Relaxed structures: Fm-3m Rb2TeCl6(100) on P42/mnm SnO2(110)

2 cells of Rb2TeCl6(100) on 5 of SnO2(110), with [011] along [1-11]; the film is strained by +4.8% and −0.1% in the plane and −1.8% along its normal. The learned potential PET-MAD placed the film on the substrate, for up to three pairs of terminations. DFT then relaxed up to 6 Å on each side of the interface, with the rest of the substrate held and the rest of the film rigid, and the same atoms of each slab alone.

The interface (48 Cl, 120 O, 16 Rb, 60 Sn and 8 Te atoms), relaxed in r2SCAN+rVV10:
252
Lattice="3.2048 6.7203 0 -12.8193 6.7203 0 0 0 56" pbc="T T F"
O -0.001 0 7.496
O -9.616 6.721 7.496
O -6.411 6.721 7.496
O -3.206 6.721 7.496
O -0.001 6.721 7.496
O -1.602 2.111 8.669
O -8.013 4.6 8.667
O -4.808 4.6 8.667
O -1.603 4.6 8.667
O 1.602 4.6 8.667
Sn -11.217 6.716 8.662
Sn -8.012 6.716 8.662
Sn -4.808 6.716 8.662
Sn -1.603 6.716 8.662
Sn 1.602 6.716 8.662
O -11.217 8.831 8.669
O -8.012 8.831 8.669
O -4.807 8.831 8.669
O -1.602 8.831 8.669
O -8.013 11.32 8.667
Sn -3.206 3.356 8.932
Sn -0.001 3.356 8.932
Sn -9.616 10.076 8.932
Sn -6.411 10.076 8.932
Sn -3.206 10.076 8.932
O -9.613 6.716 10.109
O -6.408 6.716 10.109
O -3.203 6.716 10.109
O 0.001 6.716 10.109
O -9.613 13.437 10.109
O -3.205 3.359 10.925
O -0.001 3.359 10.925
O -9.615 10.08 10.925
O -6.41 10.08 10.925
O -3.205 10.08 10.925
O -1.602 1.313 12.202
Sn -4.808 3.358 12.245
Sn -1.603 3.358 12.245
Sn 1.602 3.358 12.245
O -8.012 5.403 12.204
O -4.807 5.403 12.204
O -1.603 5.403 12.204
O 1.602 5.403 12.204
Sn -9.615 6.718 12.155
Sn -6.41 6.718 12.155
Sn -3.205 6.718 12.155
Sn 0 6.718 12.155
Sn 3.205 6.718 12.155
O -11.217 8.033 12.202
O -8.012 8.033 12.202
O -4.807 8.033 12.202
O -1.602 8.033 12.202
Sn -8.012 10.078 12.245
Sn -4.808 10.078 12.245
O -8.012 12.123 12.204
O -6.41 3.36 13.501
O -3.205 3.36 13.501
O 0 3.36 13.501
O -9.614 10.08 13.501
O -6.41 10.08 13.501
O 0 0 14.249
O -9.614 6.72 14.249
O -6.41 6.72 14.249
O -3.205 6.72 14.249
O 0 6.72 14.249
O -1.602 2.054 15.556
Sn -6.41 3.36 15.556
Sn -3.205 3.36 15.556
Sn 0 3.36 15.556
O -8.012 4.666 15.556
O -4.807 4.666 15.556
O -1.602 4.666 15.556
O 1.602 4.666 15.556
Sn -11.217 6.72 15.556
Sn -8.012 6.72 15.556
Sn -4.807 6.72 15.556
Sn -1.602 6.72 15.556
Sn 1.602 6.72 15.556
O -11.217 8.774 15.556
O -8.012 8.774 15.556
O -4.807 8.774 15.556
O -1.602 8.774 15.556
Sn -9.614 10.08 15.556
Sn -6.41 10.08 15.556
O -8.012 11.386 15.556
O 0 0 16.862
O -9.614 6.72 16.862
O -6.41 6.72 16.862
O -3.205 6.72 16.862
O 0 6.72 16.862
O -6.41 3.36 17.61
O -3.205 3.36 17.61
O 0 3.36 17.61
O -9.614 10.08 17.61
O -6.41 10.08 17.61
Sn 0 0 18.916
O -1.602 1.306 18.916
Sn -4.807 3.36 18.916
Sn -1.602 3.36 18.916
Sn 1.602 3.36 18.916
O -8.012 5.414 18.916
O -4.807 5.414 18.916
O -1.602 5.414 18.916
O 1.602 5.414 18.916
Sn -9.614 6.72 18.916
Sn -6.41 6.72 18.916
Sn -3.205 6.72 18.916
Sn 0 6.72 18.916
O -11.217 8.026 18.916
O -8.012 8.026 18.916
O -4.807 8.026 18.916
O -1.602 8.026 18.916
Sn -8.012 10.08 18.916
Sn -4.807 10.08 18.916
O -8.012 12.135 18.916
O -6.41 3.36 20.222
O -3.205 3.36 20.222
O 0 3.36 20.222
O -9.614 10.08 20.222
O -6.41 10.08 20.222
O 0 0 20.97
O -9.614 6.72 20.97
O -6.41 6.72 20.97
O -3.205 6.72 20.97
O 0 6.72 20.97
Sn -8.026 6.718 22.246
Sn -4.794 6.72 22.246
Sn 1.603 6.717 22.199
O -1.602 2.047 22.281
Sn -6.405 3.364 22.302
Sn -3.207 3.36 22.3
Sn 0.002 3.362 22.292
O -8.012 4.67 22.265
O -4.8 4.673 22.257
O -1.605 4.674 22.263
O 1.602 4.67 22.253
Sn -11.203 6.717 22.266
Sn -1.618 6.719 22.251
O -11.217 8.763 22.283
O -8.018 8.767 22.278
O -4.802 8.766 22.282
O -1.601 8.762 22.265
Sn -9.615 10.081 22.317
Sn -6.413 10.081 22.3
O -8.016 11.395 22.259
O -6.408 6.699 23.514
O 0.012 6.705 23.527
O 3.174 6.695 23.529
O -9.611 6.707 23.611
O -3.193 6.705 23.613
O -6.381 3.372 24.342
O -3.213 3.362 24.346
O 0.004 3.415 24.331
O -6.422 10.114 24.335
O -9.624 10.123 24.371
Sn -6.411 6.737 25.482
Sn 0.001 6.736 25.495
Sn 3.198 6.703 25.505
O -11.274 7.995 25.623
O -1.603 1.254 25.744
Sn -1.6 3.356 25.682
O -4.832 5.47 25.737
Sn -9.62 6.749 25.685
Sn -3.208 6.737 25.675
O -7.974 8.012 25.664
O -4.831 8 25.665
O -1.569 8.002 25.745
Sn -4.803 10.09 25.676
O -8.051 12.178 25.733
Sn -4.803 3.381 25.816
O -7.978 5.476 25.763
O -1.561 5.474 25.82
O 1.586 5.473 25.839
Sn -11.21 10.068 25.772
Sn -8.014 10.091 25.8
O -0.014 3.308 26.934
O -6.374 10.104 26.945
O -3.152 3.408 26.966
O -9.629 10.04 27.011
O -3.241 10.089 26.963
Cl -9.704 6.886 28.128
Cl -3.353 6.836 28.245
Rb -1.222 4.415 28.935
Rb -4.945 10.928 29.058
Cl 1.915 4.994 30.077
Te -10.118 9.359 30.295
Cl 0.301 1.882 30.579
Cl -7.797 10.204 30.658
Te -3.825 6.203 31.065
Cl -3.203 3.724 31.285
Cl -6.228 5.517 31.311
Cl -1.401 6.85 31.265
Cl -9.377 7.127 31.293
Cl -4.519 8.588 31.306
Cl -10.324 9.843 32.713
Rb -8.731 12.835 32.971
Cl 1.1 7.789 33.292
Cl -5.534 11.15 33.309
Rb -0.599 4.346 33.383
Rb -7.109 8 33.428
Cl -3.801 6.179 33.468
Rb -2.228 9.522 33.47
Cl 0.185 1.912 35.827
Cl -3.029 3.539 35.827
Cl -6.225 5.272 35.827
Cl 1.787 5.37 35.823
Cl -9.438 6.899 35.827
Cl -1.424 7.004 35.823
Te 0.984 7.816 35.824
Cl -4.623 8.73 35.823
Cl -7.833 10.364 35.823
Te -5.426 11.176 35.824
Rb -0.621 4.459 38.302
Cl -3.823 6.137 38.272
Rb -7.031 7.819 38.302
Cl -10.233 9.497 38.272
Rb -2.224 9.498 38.326
Rb -8.634 12.858 38.326
Cl 0.981 7.812 38.356
Cl -5.429 11.173 38.356
Cl 0.179 1.963 40.801
Cl -3.021 3.69 40.802
Cl 1.779 5.219 40.806
Cl -6.231 5.323 40.801
Te -3.824 6.136 40.803
Cl -9.43 7.05 40.802
Cl -1.418 6.953 40.806
Cl -4.631 8.579 40.806
Te -10.233 9.496 40.803
Cl -7.827 10.313 40.806
Rb -2.22 9.497 43.223
Rb -8.63 12.857 43.223
Cl -3.829 6.126 43.348
Cl 0.991 7.825 43.345
Cl -10.239 9.486 43.348
Cl -5.419 11.185 43.345
Rb -0.62 4.457 43.384
Rb -7.03 7.817 43.384
Cl 1.782 5.384 45.746
Cl -4.627 8.744 45.746
Cl 0.218 1.855 45.795
Cl -3.013 3.521 45.77
Cl -6.192 5.215 45.795
Cl -9.423 6.882 45.77
Cl -1.449 7.052 45.78
Cl -7.858 10.412 45.78
Te 0.988 7.816 45.869
Te -5.421 11.176 45.869
Rb -2.228 9.488 47.861
Rb -8.638 12.848 47.861
Cl 0.982 7.798 48.466
Cl -5.428 11.158 48.466

The strained slab of Fm-3m Rb2TeCl6(100) alone (48 Cl, 16 Rb and 8 Te atoms), relaxed in r2SCAN+rVV10:
72
Lattice="3.2048 6.7203 0 -12.8193 6.7203 0 0 0 33.6" pbc="T T F"
Cl -3.824 6.116 6.648
Cl -10.238 9.475 6.655
Rb -0.63 4.446 7.262
Rb -7.045 7.81 7.264
Te -3.825 6.135 9.244
Cl 0.147 2.012 9.335
Cl 1.79 5.202 9.345
Cl -6.26 5.374 9.326
Cl -1.391 6.89 9.319
Cl -4.617 8.564 9.342
Te -10.237 9.493 9.251
Cl -7.801 10.249 9.323
Cl -3.032 3.701 9.366
Cl -9.444 7.061 9.372
Rb -2.223 9.507 11.722
Rb -8.644 12.853 11.728
Cl -3.825 6.14 11.771
Cl 0.973 7.806 11.766
Cl -10.234 9.504 11.776
Cl -5.433 11.166 11.767
Rb -0.62 4.459 11.89
Rb -7.031 7.811 11.894
Cl 0.179 1.91 14.314
Cl -3.035 3.536 14.313
Cl -6.231 5.27 14.314
Cl 1.78 5.367 14.309
Cl -9.444 6.896 14.313
Cl -1.43 7.001 14.309
Te 0.977 7.813 14.31
Cl -4.629 8.727 14.309
Cl -7.84 10.361 14.309
Te -5.432 11.173 14.31
Rb -0.627 4.456 16.788
Cl -3.829 6.134 16.758
Rb -7.037 7.816 16.788
Cl 0.975 7.81 16.842
Cl -10.239 9.495 16.758
Rb -2.23 9.495 16.812
Cl -5.435 11.17 16.842
Rb -8.64 12.855 16.812
Cl 0.172 1.961 19.287
Cl -3.027 3.687 19.288
Cl 1.773 5.216 19.292
Cl -6.237 5.321 19.287
Te -3.83 6.133 19.289
Cl -1.424 6.95 19.292
Cl -9.436 7.047 19.288
Cl -4.637 8.576 19.292
Te -10.239 9.493 19.289
Cl -7.833 10.31 19.292
Rb -2.226 9.495 21.71
Rb -8.636 12.855 21.71
Cl -3.835 6.123 21.834
Cl 0.985 7.822 21.831
Cl -10.245 9.483 21.834
Cl -5.425 11.182 21.831
Rb -0.626 4.454 21.87
Rb -7.036 7.814 21.87
Cl 1.776 5.381 24.232
Cl -4.633 8.741 24.232
Cl 0.211 1.852 24.281
Cl -3.019 3.519 24.257
Cl -6.198 5.212 24.281
Cl -9.429 6.879 24.257
Cl -1.455 7.049 24.266
Cl -7.864 10.409 24.266
Te 0.982 7.813 24.356
Te -5.427 11.173 24.356
Rb -2.235 9.485 26.347
Rb -8.644 12.845 26.347
Cl 0.976 7.795 26.952
Cl -5.434 11.155 26.952
